Relaxed surfaces of AuRb8OCs (Cmcm)

Miller indices refer to the conventional cell with roughly a = 10.4 Å, b = 25.2 Å, c = 11.8 Å. A slab's termination, or an adsorbate's site, needn't be the most stable one. Unless it was free, the lattice is the bulk crystal's, which may come from another functional.

A (010) slab (2 Au, 2 Cs, 2 O and 16 Rb atoms), relaxed in r2SCAN with the first 6 atoms held:
22
Lattice="10.6486 0 0 0 11.5641 0 0 0 24.8473" pbc="T T F"
Cs 0 8.673 12.26
Rb 0 2.891 12.435
Rb 3.367 0.037 12.575
Rb 7.282 0.037 12.575
Rb 3.367 5.746 12.575
Rb 7.282 5.746 12.575
Rb 2.904 8.673 8.328
Rb 7.745 8.673 8.328
Rb 2.842 2.891 8.443
Rb 7.806 2.891 8.443
Rb 5.324 8.673 14.334
Au 0 0.004 14.473
Rb 5.324 2.891 14.479
Au 0 5.778 14.473
O 5.324 5.788 14.46
O 5.324 11.558 14.46
Rb 3.352 5.829 16.298
Rb 7.297 5.829 16.298
Rb 3.352 11.517 16.298
Rb 7.297 11.517 16.298
Rb 0 8.673 16.592
Cs 0 2.891 16.772

A (010) slab (2 Au, 2 Cs, 2 O and 16 Rb atoms), relaxed in r2SCAN:
22
Lattice="10.6486 0 0 0 11.5641 0 0 0 28.6813" pbc="T T F"
Rb 2.484 2.891 8.609
Rb 8.164 2.891 8.609
Cs 5.324 8.673 11.787
Rb 5.324 2.891 12.51
Rb 1.967 5.899 12.491
Rb 8.681 5.899 12.491
Rb 1.967 11.447 12.491
Rb 8.681 11.447 12.491
Rb 0 2.891 14.078
O 0 0 14.341
Au 5.324 0 14.341
O 0 5.782 14.341
Au 5.324 5.782 14.341
Rb 0 8.673 14.603
Rb 1.967 0.117 16.191
Rb 8.681 0.117 16.191
Rb 1.967 5.665 16.191
Rb 8.681 5.665 16.191
Rb 5.324 8.673 16.172
Cs 5.324 2.891 16.895
Rb 2.484 8.673 20.072
Rb 8.164 8.673 20.072

A (031) slab (8 Au, 8 Cs, 8 O and 64 Rb atoms), relaxed in r2SCAN with the first 34 atoms held:
88
Lattice="10.6486 0 0 0 42.6673 0 0 0 29.7348" pbc="T T F"
Rb 5.324 3.701 13.147
Rb 2.572 17.931 13.136
Rb 8.076 17.931 13.136
Cs 0 32.194 13.08
O 0 7.23 13.184
Au 5.324 7.23 13.184
Rb 5.324 10.759 13.222
Au 0 28.563 13.184
O 5.324 28.563 13.184
Rb 2.572 39.196 13.232
Rb 8.076 39.196 13.232
Cs 0 24.933 13.289
Rb 1.958 6.103 14.695
Rb 8.691 6.103 14.695
Rb 3.367 27.496 14.738
Rb 7.282 27.496 14.738
Rb 5.324 30.953 14.813
Rb 0 9.541 14.922
Rb 1.958 12.998 14.997
Rb 8.691 12.998 14.997
Rb 3.367 34.391 15.04
Rb 7.282 34.391 15.04
Cs 5.324 15.562 16.446
Rb 2.752 1.299 16.502
Rb 7.896 1.299 16.502
Rb 0 29.736 16.513
O 0 11.931 16.55
Au 5.324 11.931 16.55
Rb 2.752 22.564 16.598
Rb 7.896 22.564 16.598
Au 0 33.265 16.55
O 5.324 33.265 16.55
Rb 0 36.794 16.588
Cs 5.324 8.3 16.655
Rb 1.991 2.557 8.393
Rb 8.658 2.557 8.393
Rb 3.331 24.307 8.423
Rb 7.317 24.307 8.423
Rb 0 41.625 9.03
Cs 5.324 41.224 9.181
Rb 0 20.124 9.433
Cs 5.324 5.863 9.573
Rb 0 27.251 9.72
O 0 1.515 9.871
Au 5.324 2.119 10.009
Au 0 23.591 9.967
O 5.324 23.78 10.078
Rb 2.78 35.508 10.177
Rb 7.868 35.508 10.177
Rb 2.524 13.785 10.329
Rb 8.125 13.785 10.329
Rb 0 4.96 11.5
Rb 3.455 22.437 11.469
Rb 7.194 22.437 11.469
Rb 5.324 26.083 11.531
Rb 3.358 29.578 11.622
Rb 7.291 29.578 11.622
Rb 1.974 1.136 11.728
Rb 8.674 1.136 11.728
Rb 1.994 8.363 11.69
Rb 8.654 8.363 11.69
Rb 3.33 32.131 18.045
Rb 7.319 32.131 18.045
Rb 3.35 39.359 18.006
Rb 7.299 39.359 18.006
Rb 1.966 10.917 18.112
Rb 8.682 10.917 18.112
Rb 0 14.412 18.204
Rb 5.324 35.535 18.235
Rb 1.869 18.057 18.266
Rb 8.779 18.057 18.266
Rb 2.8 26.709 19.406
Rb 7.848 26.709 19.406
Rb 2.544 4.986 19.558
Rb 8.104 4.986 19.558
O 0 16.715 19.657
Au 0 38.375 19.726
Au 5.324 16.904 19.768
O 5.324 38.979 19.863
Rb 5.324 13.244 20.015
Cs 0 34.632 20.162
Rb 5.324 20.37 20.302
Cs 0 41.938 20.554
Rb 5.324 41.536 20.704
Rb 1.993 16.188 21.312
Rb 8.655 16.188 21.312
Rb 3.333 37.937 21.341
Rb 7.315 37.937 21.341

A (021) slab (4 Au, 4 Cs, 4 O and 32 Rb atoms), relaxed in r2SCAN with the first 20 atoms held:
44
Lattice="10.6486 0 0 -5.3243 16.9695 0 0 0 32.5469" pbc="T T F"
Rb -1.958 10.493 12.475
Rb 1.958 10.493 12.475
Rb 5.324 5.638 12.996
O 0 9.089 13.732
Au 5.324 9.089 13.732
Rb 5.324 12.54 14.469
Rb -1.958 7.685 14.989
Rb 1.958 7.685 14.989
Rb 2.752 2.618 15.808
Rb 7.896 2.618 15.808
Rb 0 11.01 15.894
Rb -1.958 14.383 16.653
Rb 1.958 14.383 16.653
Cs 5.324 9.45 17.346
O 0 13.029 17.964
Au 5.324 13.029 17.964
Cs 5.324 16.609 18.581
Rb -1.958 11.675 19.274
Rb 1.958 11.675 19.274
Rb 0 15.048 20.034
Rb 1.959 5.873 8.157
Rb 8.689 5.873 8.157
Cs 5.324 1.73 8.268
Au 5.324 5.043 9.544
O 0 5.096 9.742
Cs 5.324 8.738 9.988
Rb 1.873 3.569 10.906
Rb 8.775 3.569 10.906
Rb 0 7.158 11.514
Rb -2.526 15.811 12.003
Rb 2.526 15.811 12.003
Rb 2.447 6.064 19.689
Rb 8.202 6.064 19.689
Rb 3.325 1.506 20.694
Rb 7.323 1.506 20.694
Rb 5.324 13.515 21.582
Au 0 0.123 22.092
O 5.324 0.495 22.277
Rb -2.637 9.227 23.305
Rb 2.637 9.227 23.305
Rb 0 3.398 23.439
Rb -2.031 16.153 23.544
Rb 2.031 16.153 23.544
Rb 5.324 2.777 23.785

A (011) slab (4 Au, 4 Cs, 4 O and 32 Rb atoms), relaxed in r2SCAN with the first 12 atoms held:
44
Lattice="10.6486 0 0 0 27.3984 0 0 0 26.0376" pbc="T T F"
Cs 5.324 12.032 11.65
Rb 0 25.573 11.723
Rb 0 10.099 12.549
Rb 5.324 23.677 12.606
Rb 5.324 8.204 13.432
Cs 0 21.745 13.506
Rb 1.958 12.982 14.436
Rb 8.691 12.982 14.436
Rb 3.367 26.651 14.37
Rb 7.282 26.651 14.37
Rb 2.752 4.463 15.174
Rb 7.896 4.463 15.174
Cs 5.324 6.001 7.775
Rb 0 19.697 7.94
Rb 1.948 10.183 8.992
Rb 8.701 10.183 8.992
Rb 3.351 23.924 9.07
Rb 7.298 23.924 9.07
Au 5.324 8.764 9.987
Au 0 22.462 10.017
O 0 8.856 10.216
Rb 2.404 15.838 10.204
Rb 8.245 15.838 10.204
O 5.324 22.546 10.207
Rb 2.813 2.088 10.426
Rb 7.835 2.088 10.426
Rb 3.457 20.666 10.647
Rb 7.191 20.666 10.647
Rb 1.874 7.001 10.74
Rb 8.775 7.001 10.74
Rb 2.838 17.783 15.047
Rb 7.81 17.783 15.047
Au 5.324 11.267 15.112
Au 0 24.973 15.158
O 0 11.507 15.619
O 5.324 25.192 15.591
Rb 2.034 9.805 16.294
Rb 8.615 9.805 16.294
Rb 3.316 23.509 16.331
Rb 7.333 23.509 16.331
Rb 5.324 13.764 17.514
Cs 0 0.234 17.554
Rb 5.324 26.807 17.739
Rb 0 13.051 17.808
